Relaxed structures from a DFT study of interstitial H near the interface of Al2O3 on As-terminated In0.5Ga0.5As(001)

They can include metastable forms and reference structures, such as a clean host or a free molecule. Learned potentials proposed many of the starting structures, and made any amorphous part.

A periodic cell (Al58As56Ga24H5In24O81, charge -1), relaxed in r2SCAN:
248
Lattice="11.849 0 0 0 11.7451 0 -0.5169 -0.4714 31.2563" pbc="T T T"
As 0.936 0.689 0.197
As 7.861 2.056 0.232
As 4.124 4.703 0.206
As 8.13 7.72 0.264
H 5.251 5.707 0.388
As 10.687 4.736 0.457
As 0.656 6.46 0.523
As 3.496 9.297 0.597
As 9.585 9.703 0.662
In 5.8 8.684 1.552
Ga 2.616 11.389 1.61
In 0.033 2.61 1.741
In 5.682 2.925 1.729
Ga 8.418 -0.014 1.762
Ga 9.029 5.893 1.847
Ga 2.639 5.738 1.92
In 11.663 8.565 1.906
As 4.056 1.282 3.026
As 9.9 1.402 3.096
As 7.351 4.44 3.117
H 0.96 1.238 3.203
As 4.211 7.186 3.203
As 7.216 10.135 3.235
As 1.443 4.176 3.34
As 1.427 10.017 3.308
As 10.097 7.266 3.531
In -0.023 0.133 4.414
Ga 8.598 2.843 4.584
In 5.633 11.667 4.647
Ga 2.828 2.723 4.713
In 5.735 5.745 4.728
Ga 2.826 8.589 4.708
In 11.715 5.668 4.8
Ga 8.704 8.812 4.808
As 7.293 1.358 6.112
As 10.175 10.329 6.07
As 1.467 1.313 6.241
As 4.184 4.22 6.187
As 10.012 4.218 6.156
As 1.449 7.187 6.218
As 7.322 7.262 6.182
As 4.119 10.15 6.169
Ga 8.724 -0.104 7.549
In 11.669 2.792 7.626
Ga 2.804 5.702 7.626
Ga 8.694 5.761 7.605
In 11.644 8.739 7.568
In 5.761 2.783 7.676
In 5.732 8.716 7.658
Ga 2.785 11.584 7.688
As 10.055 1.333 9.079
As 1.415 4.277 9.098
As 7.345 4.303 9.112
As 4.144 7.186 9.087
As 10.066 7.237 9.07
As 1.41 10.119 9.129
As 7.368 10.2 9.078
As 4.166 1.31 9.151
Ga 8.733 2.828 10.527
In 11.635 5.737 10.541
Ga 8.705 8.717 10.546
In 5.795 -0.128 10.617
In 11.659 -0.122 10.553
Ga 2.782 2.81 10.552
In 5.715 5.744 10.586
Ga 2.776 8.619 10.556
As 1.388 1.387 12.01
As 7.388 1.419 12.043
As 10.087 4.229 12.05
As 1.374 7.176 12.027
As 7.318 7.239 12.014
As 4.196 10.058 11.997
As 4.131 4.252 12.074
As 10.084 10.171 12.053
Ga 2.802 -0.153 13.306
Ga 8.667 5.723 13.406
Ga 8.776 -0.013 13.49
Ga 2.68 5.677 13.496
In -0.182 8.665 13.515
In -0.163 2.805 13.604
In 5.801 2.85 13.564
In 5.76 8.648 13.601
As 4.144 1.252 14.796
As 1.438 10.256 14.829
As 4.014 7.123 14.947
As 9.976 7.148 14.884
As 7.424 10.278 14.899
As 7.327 4.43 15.063
As 10.138 1.35 15.156
As 1.394 4.253 15.155
Ga 8.793 8.789 16.323
Ga 2.857 8.864 16.287
In 5.633 -0.198 16.369
Ga 2.787 2.525 16.416
Ga 8.703 2.936 16.466
In 11.531 5.792 16.49
In -0.081 -0.226 16.621
In 5.526 5.725 16.583
As 0.761 7.979 17.516
As 6.59 7.979 17.516
H 8.426 0.334 17.738
As 2.126 0.589 17.797
As 7.32 1.374 17.765
As 4.563 3.517 17.766
As 10.651 9.471 17.939
As 4.68 9.612 17.879
As 9.983 4.518 18.247
H 1.084 7.685 18.969
Al 3 3.961 19.435
O 9.603 -0.233 19.742
O 1.399 4.675 19.745
O 6.875 5.899 19.823
Al -0.176 3.76 19.86
Al 6.916 7.85 19.906
O -0.01 1.973 19.964
Al 8.631 5.713 19.972
Al 1.568 1.072 20.084
Al 7.462 1.755 20.189
O 6.941 9.621 20.19
O 4.514 0.372 20.317
O 8.77 7.489 20.399
Al 10.399 1.06 20.5
O 9.131 2.344 20.522
Al 8.328 10.678 20.515
O 3.814 5.174 20.555
Al 5.617 10.83 20.603
O 2.734 2.513 20.651
O 6.099 2.809 20.706
Al 4.494 1.986 20.753
O 7.12 0.176 20.941
Al 5.47 5.753 20.872
Al 2.123 5.852 21.032
O 5.449 7.521 21.078
O 1.133 -0.103 21.284
O 2.627 7.532 21.39
O 11.139 3.879 21.588
O 8.736 4.965 21.604
O 0.378 6.401 21.589
Al 9.843 8.252 21.654
O -0.309 8.906 21.832
O 9.126 9.877 21.876
Al 9.333 3.332 22.02
Al 4.137 8.328 21.997
O 4.731 10.043 22.001
O 10.494 0.748 22.279
O 6.234 5.138 22.401
Al 1.077 7.867 22.372
Al 0.648 10.415 22.369
O 4.408 2.673 22.49
Al 6.176 3.337 22.459
O 1.981 4.779 22.494
O 7.794 2.558 22.645
Al 0.179 5.002 22.625
Al 2.706 3.212 22.74
Al 7.921 5.906 22.92
O 9.289 7.169 22.984
O 1.934 9.408 23.018
Al 9.731 10.852 23.219
Al 11.407 1.85 23.338
O 1.231 2.435 23.298
Al 4.793 10.982 23.566
O 5.886 0.754 23.732
O 10.099 3.009 23.679
O 4.098 7.717 23.699
O 11.405 10.728 23.817
O 8.466 0.027 24.006
Al 7.467 1.485 24.014
O 3.53 0.517 24.101
O 1.228 7.309 24.069
O 7.088 7.07 24.211
O 6.112 3.154 24.306
O 11.436 5.18 24.311
Al 4.629 1.944 24.426
O 8.307 4.859 24.384
O 6.135 10.016 24.358
O 9.056 9.442 24.521
O 3.215 3.299 24.606
Al 8.809 7.72 24.621
Al 2.579 8.573 24.551
Al 5.389 7.179 24.765
O 3.768 9.967 24.831
Al 9.954 4.3 24.912
O -0.03 1.389 25.005
Al 7.714 10.449 24.957
Al 6.676 4.622 25.11
Al 1.518 2.385 25.206
O 5.111 5.476 25.254
Al 0.81 6.101 25.304
Al -0.137 -0.294 25.402
Al 3.02 -0.301 25.657
O 7.885 1.661 25.806
Al 3.595 4.613 25.803
O 2.464 5.892 25.919
O 1.358 10.725 25.91
O 9.566 6.958 25.952
Al 5.319 9.84 25.98
O 4.93 1.975 26.247
O 0.964 3.672 26.234
O 2.454 1.294 26.27
O 5.327 8.08 26.294
O 2.24 8.426 26.307
O 10.306 0.034 26.477
O 9.848 3.45 26.456
Al 9.511 1.661 26.611
O 7.112 10.233 26.589
Al 6.542 2.323 26.766
O 6.813 4.086 26.753
O 0.29 6.717 26.879
O 4.422 11.113 26.854
Al 10.577 7.538 27.249
O 11.138 9.24 27.254
Al 1.137 9.544 27.328
O 3.497 3.851 27.441
Al 3.485 2.031 27.532
Al 2.13 6.966 27.472
Al 1.093 3.651 27.973
Al 5.202 7.603 28.029
Al 10.621 10.813 27.99
O 3.829 6.512 28.228
Al 9.684 3.691 28.329
Al 7.693 9.995 28.256
O 0.468 11.124 28.337
O 9.366 1.917 28.379
O 6.885 2.006 28.423
Al 6.75 4.839 28.352
O 6.587 6.575 28.414
O 8.425 8.443 28.355
O 1.846 2.122 28.603
O 1.766 8.434 28.644
Al 4.747 11.207 28.626
O 11.348 4.085 28.688
O 1.668 5.293 28.687
O 4.704 9.149 28.741
O 9.042 11.102 28.717
O 8.456 4.9 28.769
O 10.347 6.735 28.837
O 4.444 1.325 28.88
Al 3.61 4.883 28.977
O 6.541 11.151 28.997
Al 8.445 6.847 29.112
Al 7.976 0.788 29.216
O 5.41 4.087 29.201
O 2.972 11.018 29.15
Al 1.551 0.441 29.338
Al -0.1 5.701 29.392
Al 3.064 9.257 29.564
Al 5.65 2.342 29.705
H 9.508 9.433 30.493

A periodic cell (Al58As56Ga24H5In24O81, net moment 1 μB), relaxed in r2SCAN:
248
Lattice="11.849 0 0 0 11.7451 0 -0.5169 -0.4714 31.2563" pbc="T T T"
As 4.021 4.72 0.117
H 0.271 11.674 0.182
As 8.154 7.652 0.281
As 1.309 1.018 0.367
As 8.452 1.801 0.392
As 10.615 4.741 0.404
H 5.238 5.586 0.391
As 0.631 6.415 0.482
As 3.539 9.341 0.611
As 9.676 9.564 0.665
In 6.01 2.72 1.306
In 5.853 8.649 1.562
In 11.645 2.766 1.772
Ga 2.88 11.399 1.758
Ga 8.693 11.582 1.814
Ga 2.625 5.691 1.863
Ga 9.012 5.841 1.901
In 11.752 8.501 1.912
As 4.309 1.331 2.962
As 7.394 4.262 3.035
As 4.223 7.129 3.167
As 7.318 10.087 3.242
As 10.168 1.217 3.299
As 1.478 4.086 3.313
As 1.45 10.072 3.311
As 10.177 7.199 3.533
Ga 2.954 2.68 4.642
Ga 8.724 2.772 4.6
In 5.779 5.619 4.632
In 5.734 11.622 4.643
Ga 2.883 8.585 4.682
In -0.071 5.59 4.819
Ga 8.702 8.669 4.794
In 11.73 11.523 4.815
As 7.374 1.307 6.113
As 4.191 10.113 6.144
As 1.551 1.269 6.16
As 4.232 4.161 6.162
As 10.065 4.173 6.177
As 1.512 7.149 6.183
As 7.321 7.137 6.153
As 10.088 10.093 6.248
In -0.115 2.723 7.602
Ga 2.849 5.654 7.607
Ga 8.715 5.698 7.617
In 5.77 8.637 7.637
Ga 8.724 11.601 7.626
In 5.81 2.725 7.664
In 11.72 8.59 7.663
Ga 2.848 11.541 7.657
As 4.202 1.262 9.137
As 10.113 1.286 9.08
As 1.454 4.226 9.075
As 7.369 4.247 9.115
As 4.175 7.134 9.078
As 10.078 7.145 9.112
As 1.463 10.088 9.117
As 7.371 10.127 9.094
Ga 2.817 2.764 10.545
Ga 8.765 2.777 10.529
In 11.666 5.65 10.564
In 5.74 5.694 10.592
Ga 2.811 8.575 10.556
Ga 8.729 8.665 10.57
In -0.151 11.566 10.565
In 5.806 11.56 10.63
As 1.415 1.35 12.005
As 7.406 1.372 12.033
As 1.396 7.132 12.016
As 7.334 7.193 12.021
As 4.211 10.011 12.011
As 4.151 4.207 12.071
As 10.105 4.167 12.067
As 10.107 10.129 12.055
Ga 2.818 -0.19 13.314
Ga 8.684 5.68 13.414
Ga 8.794 -0.049 13.494
Ga 2.698 5.637 13.498
In -0.16 8.621 13.516
In -0.141 2.752 13.621
In 5.821 2.808 13.564
In 5.779 8.603 13.616
As 4.154 1.224 14.799
As 1.442 10.228 14.827
As 9.989 7.117 14.88
As 7.438 10.248 14.898
As 4.024 7.083 14.95
As 7.332 4.398 15.063
As 10.144 1.316 15.167
As 1.405 4.222 15.158
Ga 2.863 8.835 16.276
Ga 8.803 8.76 16.325
In 5.644 -0.226 16.369
Ga 2.792 2.493 16.423
Ga 8.708 2.915 16.474
In 11.537 5.765 16.495
In 5.538 5.697 16.599
In -0.076 11.488 16.634
As 0.769 7.954 17.512
As 6.593 7.966 17.514
H 8.422 0.319 17.753
As 2.126 0.567 17.811
As 7.316 1.357 17.768
As 4.553 3.495 17.786
As 10.654 9.441 17.944
As 4.67 9.59 17.864
As 9.961 4.526 18.25
H 1.098 7.666 18.964
Al 2.98 3.989 19.433
O 9.596 -0.225 19.744
O 1.378 4.697 19.74
O 6.859 5.925 19.831
Al -0.194 3.775 19.858
Al 6.9 7.877 19.91
O -0.026 1.988 19.96
Al 8.613 5.741 19.982
Al 1.551 1.087 20.089
Al 7.446 1.772 20.19
O 6.92 9.651 20.186
O 4.512 0.401 20.31
O 8.75 7.519 20.408
Al 10.381 1.076 20.499
O 9.111 2.36 20.526
O 3.793 5.207 20.544
Al 8.314 10.701 20.521
Al 5.61 10.864 20.625
Al 4.486 2.022 20.731
O 2.715 2.54 20.658
O 6.095 2.839 20.701
Al 5.45 5.784 20.875
O 7.112 0.201 20.96
Al 2.101 5.888 21.023
O 5.43 7.553 21.08
O 1.116 -0.076 21.301
O 2.608 7.566 21.396
O 11.12 3.894 21.585
O 8.718 4.994 21.616
O 0.356 6.434 21.574
Al 9.82 8.286 21.666
O -0.334 8.936 21.842
O 9.1 9.912 21.895
Al 9.304 3.353 22.018
Al 4.12 8.358 22.001
O 4.706 10.078 22.01
O 10.475 0.77 22.28
O 6.21 5.17 22.404
Al 1.052 7.893 22.376
Al 0.615 10.442 22.379
O 4.398 2.705 22.479
Al 6.159 3.369 22.456
O 1.96 4.811 22.484
Al 0.156 5.035 22.608
O 7.77 2.586 22.661
Al 2.693 3.241 22.702
Al 7.894 5.94 22.93
O 9.269 7.204 22.995
O 1.898 9.436 23.037
Al 9.697 10.902 23.236
Al 11.393 1.888 23.319
O 1.218 2.476 23.281
Al 4.758 11.022 23.574
O 10.072 3.03 23.672
O 4.079 7.752 23.707
O 5.855 0.784 23.762
O 11.377 10.762 23.834
O 8.446 0.093 24.043
O 3.499 0.565 24.112
Al 7.42 1.542 24.055
O 1.213 7.315 24.066
O 7.064 7.125 24.196
O 6.093 3.178 24.308
O 11.397 5.215 24.289
Al 4.61 1.988 24.443
O 8.277 4.894 24.399
O 6.1 10.055 24.366
Al 2.556 8.589 24.549
O 9.016 9.499 24.533
O 3.205 3.346 24.599
Al 8.769 7.776 24.615
Al 5.377 7.213 24.767
O 3.723 10.01 24.841
Al 9.93 4.324 24.89
O -0.039 1.443 24.992
Al 7.673 10.507 24.971
Al 6.662 4.62 25.141
Al 1.501 2.45 25.173
O 5.117 5.508 25.278
Al 0.8 6.084 25.294
Al -0.161 -0.233 25.399
Al 2.984 -0.248 25.663
Al 3.581 4.664 25.792
O 7.813 1.672 25.883
O 2.469 5.96 25.907
O 9.502 7.029 25.969
Al 5.279 9.887 25.98
O 1.316 10.816 25.993
O 0.94 3.772 26.176
O 2.424 1.366 26.258
O 4.914 2.045 26.285
O 5.298 8.128 26.29
O 2.19 8.489 26.306
O 9.821 3.481 26.437
O 10.294 0.092 26.481
Al 9.465 1.698 26.615
O 7.06 10.291 26.603
O 6.809 4.094 26.788
Al 6.51 2.339 26.904
O 0.265 6.75 26.853
O 4.386 11.172 26.853
Al 10.57 7.581 27.213
O 11.114 9.288 27.251
Al 1.101 9.585 27.342
O 3.411 3.917 27.441
Al 2.11 7.025 27.447
Al 3.45 2.105 27.507
Al 1.078 3.735 27.922
Al 5.189 7.664 28.022
Al 10.563 10.849 27.975
O 3.797 6.602 28.213
Al 9.656 3.748 28.297
Al 7.63 10.074 28.274
O 9.307 1.982 28.37
Al 6.725 4.893 28.359
O 6.569 6.629 28.406
O 8.34 8.525 28.427
O 0.372 11.166 28.461
O 6.817 2.117 28.618
O 1.771 2.179 28.578
O 11.322 4.155 28.647
O 1.627 5.388 28.644
Al 4.711 11.282 28.618
O 1.738 8.486 28.656
O 4.685 9.213 28.741
O 9.001 11.155 28.702
O 8.439 4.96 28.767
O 10.321 6.809 28.814
O 4.365 1.391 28.87
Al 3.562 4.989 28.97
O 6.493 11.25 29.013
Al 8.413 6.901 29.088
O 2.929 11.067 29.14
O 5.328 4.209 29.165
Al 1.538 0.505 29.272
Al 7.97 0.846 29.278
Al -0.113 5.779 29.326
Al 3.05 9.304 29.558
Al 5.45 2.489 29.776
H 9.522 9.373 30.486

A periodic cell (Al58As56Ga24H5In24O81, net moment 1 μB), relaxed in r2SCAN:
248
Lattice="11.849 0 0 0 11.7451 0 -0.5169 -0.4714 31.2563" pbc="T T T"
As 0.923 0.693 0.174
As 7.906 2.058 0.236
As 4.144 4.74 0.205
As 8.138 7.7 0.268
H 5.27 5.747 0.384
As 10.702 4.735 0.505
As 0.636 6.476 0.505
As 3.488 9.321 0.614
As 9.584 9.689 0.647
In 5.8 8.69 1.563
Ga 2.638 11.437 1.573
Ga 8.447 -0.02 1.732
In 0.068 2.615 1.748
In 5.701 2.949 1.703
Ga 2.647 5.788 1.882
Ga 9.028 5.903 1.888
In 11.677 8.602 1.898
As 4.068 1.311 3.005
As 9.956 1.367 3.117
H 0.963 1.543 3.108
As 7.361 4.431 3.13
As 4.191 7.215 3.215
As 7.218 10.162 3.227
As 1.461 4.245 3.348
As 1.393 10.131 3.295
As 10.113 7.3 3.533
In 5.626 -0.062 4.641
In 11.607 -0.052 4.614
Ga 8.63 2.842 4.6
Ga 2.831 2.744 4.687
In 5.71 5.734 4.727
Ga 2.794 8.657 4.696
In 11.692 5.693 4.828
Ga 8.648 8.78 4.794
As 7.294 1.36 6.104
As 1.42 1.313 6.152
As 4.169 4.209 6.19
As 10.007 4.226 6.169
As 1.454 7.209 6.205
As 7.287 7.246 6.184
As 4.115 10.168 6.161
As 10.066 10.22 6.187
Ga 8.673 -0.087 7.603
In 11.666 2.786 7.619
Ga 2.794 5.707 7.623
Ga 8.668 5.757 7.616
In 11.651 8.687 7.633
Ga 2.751 11.598 7.648
In 5.755 2.778 7.679
In 5.709 8.716 7.663
As 4.135 1.308 9.125
As 10.05 1.337 9.081
As 1.402 4.278 9.085
As 7.326 4.3 9.116
As 4.127 7.186 9.086
As 10.037 7.213 9.094
As 1.402 10.137 9.123
As 7.333 10.194 9.097
Ga 2.768 2.81 10.546
Ga 8.718 2.826 10.533
In 5.752 -0.128 10.622
In 11.642 -0.124 10.565
In 5.696 5.744 10.594
In 11.618 5.715 10.557
Ga 2.761 8.623 10.557
Ga 8.684 8.713 10.565
As 1.376 1.388 12.005
As 7.364 1.414 12.033
As 1.357 7.174 12.018
As 7.3 7.234 12.021
As 4.174 10.052 12.004
As 4.116 4.245 12.069
As 10.071 4.214 12.059
As 10.069 10.166 12.055
Ga 2.784 -0.155 13.311
Ga 8.653 5.717 13.413
Ga 8.755 -0.016 13.49
Ga 2.666 5.675 13.493
In -0.195 8.66 13.52
In -0.173 2.796 13.614
In 5.789 2.847 13.567
In 5.744 8.644 13.611
As 4.132 1.248 14.793
As 1.423 10.254 14.829
As 3.999 7.116 14.946
As 9.963 7.144 14.883
As 7.408 10.277 14.899
As 7.315 4.425 15.064
As 10.122 1.341 15.153
As 1.384 4.253 15.15
Ga 8.778 8.785 16.322
Ga 2.844 8.861 16.285
In 5.617 -0.2 16.375
Ga 2.778 2.525 16.412
Ga 8.694 2.931 16.469
In 11.522 5.79 16.491
In -0.095 -0.231 16.627
In 5.514 5.721 16.585
As 0.75 7.977 17.512
As 6.579 7.975 17.512
H 8.416 0.326 17.732
As 2.12 0.587 17.789
As 7.312 1.367 17.765
As 4.559 3.51 17.759
As 10.636 9.466 17.938
As 4.666 9.604 17.875
As 9.982 4.509 18.243
H 1.074 7.687 18.965
Al 3.004 3.958 19.436
O 9.604 -0.235 19.736
O 1.403 4.671 19.745
O 6.877 5.897 19.818
Al -0.171 3.755 19.856
Al 6.918 7.848 19.904
O -0.004 1.968 19.962
Al 8.632 5.711 19.967
Al 1.573 1.067 20.081
Al 7.465 1.751 20.19
O 6.941 9.62 20.182
O 4.519 0.366 20.311
O 8.772 7.486 20.395
Al 10.402 1.057 20.494
O 9.134 2.341 20.516
Al 8.332 10.674 20.511
O 3.819 5.168 20.555
Al 5.624 10.829 20.609
O 2.74 2.509 20.656
O 6.1 2.807 20.704
Al 4.5 1.979 20.755
O 7.126 0.173 20.945
Al 5.474 5.751 20.871
Al 2.128 5.848 21.034
O 5.454 7.519 21.079
O 1.145 -0.109 21.281
O 2.634 7.525 21.397
O 11.144 3.874 21.584
O 8.74 4.963 21.598
O 0.384 6.398 21.591
Al 9.85 8.248 21.649
O -0.302 8.901 21.835
O 9.132 9.873 21.871
Al 9.338 3.329 22.012
Al 4.143 8.324 22
O 4.737 10.041 22.003
O 10.499 0.744 22.273
O 6.24 5.137 22.401
Al 1.083 7.859 22.38
Al 0.659 10.409 22.364
O 4.416 2.664 22.494
Al 6.181 3.336 22.458
O 1.984 4.769 22.494
O 7.798 2.556 22.639
Al 0.183 4.997 22.622
Al 2.71 3.201 22.732
Al 7.927 5.905 22.914
O 9.297 7.164 22.98
O 1.94 9.401 23.024
Al 9.742 10.853 23.209
Al 11.412 1.845 23.335
O 1.24 2.421 23.303
Al 4.801 10.979 23.567
O 5.895 0.748 23.736
O 10.103 3.003 23.671
O 4.107 7.716 23.704
O 11.416 10.733 23.811
O 8.477 0.022 24.002
Al 7.478 1.48 24.005
O 3.538 0.514 24.104
O 1.237 7.3 24.079
O 7.098 7.068 24.213
O 6.119 3.152 24.308
O -0.403 5.172 24.311
Al 4.638 1.942 24.422
O 8.316 4.858 24.379
O 6.144 10.009 24.358
O 9.069 9.438 24.521
O 3.223 3.296 24.608
Al 8.819 7.717 24.615
Al 2.589 8.567 24.552
Al 5.401 7.181 24.768
O 3.777 9.964 24.837
Al 9.961 4.297 24.897
O -0.036 1.399 25.016
Al 7.725 10.445 24.952
Al 6.686 4.623 25.106
Al 1.527 2.387 25.205
O 5.124 5.477 25.259
Al 0.825 6.08 25.31
Al -0.127 -0.293 25.394
Al 3.027 -0.302 25.658
O 7.904 1.659 25.799
Al 3.611 4.61 25.798
O 2.483 5.893 25.927
O 1.364 10.727 25.916
O 9.575 6.957 25.952
Al 5.329 9.841 25.978
O 4.944 1.968 26.25
O 0.978 3.68 26.237
O 2.461 1.294 26.273
O 5.34 8.082 26.302
O 2.248 8.428 26.311
O 9.864 3.45 26.444
O 10.316 0.02 26.473
Al 9.535 1.655 26.589
O 7.121 10.244 26.588
Al 6.561 2.32 26.755
O 6.831 4.084 26.752
O 0.306 6.697 26.895
O 4.426 11.107 26.863
Al 10.595 7.532 27.236
O 11.151 9.231 27.256
Al 1.147 9.542 27.328
O 3.519 3.85 27.441
Al 3.505 2.03 27.523
Al 2.156 6.97 27.465
Al 1.103 3.647 27.975
Al 5.222 7.603 28.034
Al 10.63 10.805 27.982
O 3.846 6.515 28.235
Al 9.698 3.69 28.296
Al 7.697 10.005 28.254
O 0.476 11.116 28.344
O 9.386 1.915 28.361
O 6.905 2.008 28.419
Al 6.767 4.826 28.353
O 6.603 6.562 28.419
O 8.409 8.45 28.374
O 1.859 2.123 28.606
O 1.779 8.429 28.649
Al 4.758 11.206 28.629
O 11.354 4.091 28.692
O 1.687 5.285 28.694
O 9.056 11.1 28.718
O 8.474 4.887 28.781
O 10.349 6.74 28.829
O 4.717 9.144 28.763
O 4.455 1.324 28.885
Al 3.627 4.882 28.969
O 6.552 11.161 29.003
Al 8.447 6.845 29.099
Al 8.006 0.794 29.201
O 5.427 4.079 29.212
O 2.983 11.019 29.161
Al 1.562 0.444 29.323
Al -0.074 5.722 29.345
Al 3.072 9.257 29.567
Al 5.672 2.334 29.692
H 9.49 9.424 30.474

A periodic cell (Al58As56Ga24H5In24O81, charge +1), relaxed in r2SCAN:
248
Lattice="11.849 0 0 0 11.7451 0 -0.5169 -0.4714 31.2563" pbc="T T T"
As 0.932 0.739 0.218
As 7.907 1.976 0.237
As 4.143 4.735 0.212
As 8.068 7.653 0.242
As 10.686 4.886 0.394
H 5.247 5.768 0.379
As 0.696 6.561 0.474
As 3.453 9.367 0.633
As 9.546 9.606 0.566
Ga 8.065 11.477 1.326
In 0.069 2.83 1.489
In 5.748 8.659 1.565
Ga 2.667 11.495 1.601
In 5.704 3.011 1.734
Ga 2.633 5.757 1.908
Ga 9.023 5.939 1.87
In 11.707 8.646 1.905
H 9.406 0.636 2.594
As 4.107 1.339 3.018
As 7.415 4.443 3.14
As 4.18 7.199 3.221
As 7.207 10.158 3.207
As 10.322 1.651 3.327
As 1.443 4.159 3.314
As 1.412 10.179 3.313
As 10.152 7.304 3.508
In 5.658 -0.031 4.651
Ga 2.877 2.769 4.702
Ga 8.691 2.931 4.696
In 5.744 5.753 4.727
Ga 2.818 8.681 4.702
In 11.745 5.686 4.801
Ga 8.698 8.767 4.781
In 11.687 11.653 4.781
As 7.338 1.386 6.099
As 1.488 1.356 6.197
As 4.199 4.236 6.188
As 10.056 4.308 6.226
As 1.475 7.223 6.189
As 7.309 7.278 6.181
As 4.148 10.191 6.159
As 10.055 10.217 6.216
Ga 8.687 -0.058 7.634
Ga 2.817 5.734 7.628
In 11.684 8.69 7.648
In 5.785 2.799 7.683
In 11.7 2.819 7.653
Ga 8.693 5.814 7.656
In 5.734 8.743 7.676
Ga 2.807 11.622 7.676
As 4.178 1.333 9.143
As 10.077 1.359 9.089
As 1.437 4.31 9.1
As 7.347 4.329 9.118
As 4.152 7.207 9.086
As 10.063 7.25 9.124
As 1.43 10.161 9.119
As 7.352 10.217 9.111
Ga 8.739 2.851 10.543
In 11.67 -0.108 10.577
Ga 2.799 2.834 10.561
In 11.641 5.735 10.579
In 5.716 5.765 10.607
Ga 2.784 8.644 10.563
Ga 8.707 8.747 10.592
In 5.78 -0.107 10.651
As 1.401 1.409 12.006
As 7.39 1.439 12.043
As 1.382 7.2 12.024
As 7.321 7.255 12.026
As 4.195 10.067 12.01
As 10.091 4.233 12.066
As 4.14 4.267 12.08
As 10.094 10.193 12.069
Ga 2.802 -0.14 13.316
Ga 8.67 5.736 13.422
Ga 8.778 0.008 13.506
Ga 2.684 5.695 13.501
In -0.175 8.677 13.535
In -0.154 2.81 13.622
In 5.809 2.866 13.581
In 5.763 8.658 13.624
As 4.148 1.263 14.793
As 1.442 10.272 14.834
As 9.982 7.16 14.889
As 7.427 10.293 14.902
As 4.017 7.132 14.951
As 7.332 4.444 15.069
As 10.141 1.36 15.161
As 1.4 4.271 15.151
Ga 8.795 8.802 16.33
Ga 2.858 8.874 16.292
In 5.631 -0.186 16.375
Ga 2.791 2.54 16.411
Ga 8.71 2.949 16.475
In 11.536 5.801 16.499
In -0.08 -0.218 16.633
In 5.524 5.731 16.594
As 0.768 7.988 17.515
As 6.595 7.984 17.511
H 8.427 0.338 17.725
As 2.137 0.6 17.787
As 7.323 1.379 17.756
As 4.569 3.517 17.759
As 10.655 9.479 17.945
As 4.684 9.616 17.875
As 9.989 4.511 18.238
H 1.098 7.703 18.966
Al 3.002 3.95 19.432
O 9.59 -0.249 19.73
O 1.399 4.658 19.741
O 6.872 5.887 19.813
Al -0.171 3.739 19.851
Al 6.915 7.837 19.904
O -0.009 1.951 19.955
Al 8.628 5.703 19.962
Al 1.571 1.054 20.08
Al 7.457 1.743 20.182
O 6.933 9.606 20.188
O 4.5 0.354 20.308
O 8.768 7.476 20.392
Al 10.393 1.043 20.483
O 9.128 2.33 20.506
Al 8.318 10.665 20.51
O 3.813 5.156 20.557
Al 5.606 10.813 20.592
O 2.735 2.503 20.666
O 6.091 2.798 20.697
Al 4.495 1.965 20.754
O 7.109 0.164 20.931
Al 5.469 5.738 20.866
Al 2.121 5.835 21.033
O 5.448 7.505 21.076
O 1.143 -0.125 21.277
O 2.625 7.512 21.4
O 11.14 3.855 21.579
O 8.735 4.951 21.592
O 0.375 6.385 21.587
Al 9.843 8.238 21.647
O -0.309 8.888 21.837
O 9.124 9.864 21.869
Al 9.329 3.316 22
Al 4.137 8.308 21.996
O 4.721 10.027 21.994
O 10.491 0.731 22.264
O 6.235 5.125 22.4
Al 1.072 7.842 22.385
Al 0.654 10.393 22.358
O 4.413 2.646 22.495
Al 6.175 3.325 22.451
O 1.974 4.752 22.491
O 7.789 2.541 22.629
Al 0.175 4.984 22.614
Al 2.701 3.18 22.705
Al 7.921 5.895 22.906
O 9.291 7.152 22.977
O 1.926 9.383 23.032
Al 9.739 10.849 23.198
Al 11.403 1.835 23.323
O 1.236 2.398 23.296
Al 4.788 10.963 23.555
O 5.887 0.729 23.736
O 10.09 2.988 23.661
O 4.1 7.704 23.704
O 11.413 10.729 23.805
O 8.469 0.009 23.994
Al 7.468 1.465 23.995
O 3.527 0.499 24.098
O 1.233 7.272 24.085
O 7.093 7.056 24.214
O 6.115 3.134 24.305
O 11.439 5.155 24.305
O 6.13 9.987 24.346
Al 4.628 1.927 24.41
O 8.307 4.846 24.371
Al 2.581 8.546 24.548
O 9.062 9.426 24.523
O 3.217 3.283 24.601
Al 8.813 7.705 24.61
Al 5.397 7.172 24.765
O 3.762 9.952 24.833
Al 9.95 4.285 24.878
Al 7.712 10.43 24.936
O -0.057 1.402 25.016
Al 6.678 4.611 25.092
Al 1.521 2.383 25.189
O 5.12 5.467 25.255
Al 0.828 6.039 25.311
Al -0.132 -0.295 25.383
Al 3.013 -0.314 25.649
O 7.901 1.642 25.792
Al 3.609 4.596 25.787
O 2.491 5.886 25.934
O 9.568 6.943 25.949
O 1.348 10.727 25.932
Al 5.312 9.832 25.964
O 4.937 1.942 26.246
O 0.982 3.687 26.22
O 2.446 1.287 26.263
O 5.325 8.075 26.302
O 2.234 8.422 26.31
O 9.859 3.439 26.425
O 10.314 0.004 26.467
Al 9.542 1.642 26.56
O 7.103 10.245 26.576
Al 6.554 2.301 26.739
O 6.814 4.063 26.739
O 0.308 6.665 26.905
O 4.406 11.088 26.863
Al 10.602 7.511 27.219
O 11.146 9.211 27.257
Al 1.138 9.533 27.329
O 3.521 3.833 27.435
Al 3.498 2.013 27.508
Al 2.156 6.968 27.455
Al 1.097 3.632 27.96
Al 5.21 7.595 28.031
Al 10.619 10.786 27.969
O 3.833 6.508 28.246
Al 7.675 9.997 28.237
O 9.378 1.905 28.34
Al 9.689 3.685 28.26
Al 6.747 4.805 28.334
O 6.896 2.004 28.418
O 6.584 6.539 28.401
O 8.361 8.437 28.382
O 0.453 11.098 28.375
O 1.845 2.108 28.599
Al 4.741 11.185 28.624
O 11.344 4.08 28.667
O 1.687 5.249 28.704
O 1.771 8.417 28.651
O 9.045 11.082 28.707
O 8.456 4.87 28.751
O 10.327 6.73 28.814
O 4.704 9.134 28.778
O 4.439 1.307 28.884
Al 3.605 4.869 28.957
O 6.54 11.157 28.998
Al 8.424 6.816 29.059
Al 8.016 0.788 29.158
O 5.419 4.062 29.22
O 2.966 11.01 29.17
Al 1.547 0.436 29.323
Al -0.089 5.712 29.321
Al 3.055 9.248 29.571
Al 5.649 2.317 29.669
H 9.447 9.307 30.389
